Relaxed point defects in K2TaWO6 (Fm-3m)

Each is one defect in a periodic cell, named by the atoms that it adds and removes. Nearby atoms may have rearranged, and its site needn't be the most stable one. Unless it was free, the lattice is the bulk crystal's, which may come from another functional.

One O vacancy (K12O35Ta6W6, net moment 1.3 μB), relaxed in r2SCAN:
59
Lattice="7.9124 3.9562 -3.9562 3.9562 -7.9124 -3.9562 -7.9124 3.9562 -3.9562" pbc="T T T"
O 3.976 -0.014 -9.928
K 1.955 1.977 -9.87
O -0.055 -1.994 -7.901
O 3.947 -2.017 -7.901
O 7.887 -1.966 -7.901
O -1.97 -0.01 -7.899
W -0.02 -0.01 -7.911
O 1.935 -0.03 -7.915
Ta 3.943 -0.022 -7.892
O 5.941 -0.011 -7.895
W 7.889 -0.016 -7.888
O -0.017 1.94 -7.9
O 3.94 1.993 -7.901
Ta -0.014 3.935 -7.891
O 1.985 3.939 -7.901
W 3.933 3.932 -7.896
O 0.02 5.972 -7.899
O -0.057 -3.968 -5.923
O 3.947 -3.971 -5.947
O 7.888 -3.971 -5.899
K -1.992 -1.974 -5.905
K 1.967 -1.981 -5.908
K 5.918 -1.981 -5.91
O -3.973 -0.014 -5.899
O -0.018 -0.015 -5.941
O 3.939 -0.012 -5.897
O 7.896 -0.011 -5.949
K -1.989 1.951 -5.931
K 1.961 1.954 -5.931
K 5.911 1.958 -5.933
O -4.012 3.944 -5.919
O -0.009 3.945 -5.896
O 3.931 3.945 -5.947
K -1.996 5.922 -5.922
K 1.966 5.917 -5.917
O 1.935 -3.985 -3.961
Ta -0.011 -0.013 -3.961
O 3.979 -6 -3.943
Ta 3.945 -3.952 -3.943
O -0.017 -2.014 -3.942
O 3.938 -1.971 -3.942
O -2.021 0.005 -3.927
O 1.986 -0.014 -3.946
W 3.937 -0.002 -3.946
O 5.891 0.002 -3.926
O 3.932 1.942 -3.942
O -4.014 1.967 -3.944
O -0.009 1.991 -3.942
Ta -3.845 3.942 -3.942
O -1.969 3.943 -3.943
W 0.03 3.942 -3.942
O 1.94 3.944 -3.944
Ta 3.901 3.945 -3.945
O 5.923 3.943 -3.943
W 7.794 3.945 -3.945
K 1.964 -2.008 -1.983
K -1.995 1.964 -1.964
K 1.962 1.97 -1.97
O 0.023 -0.013 -1.912
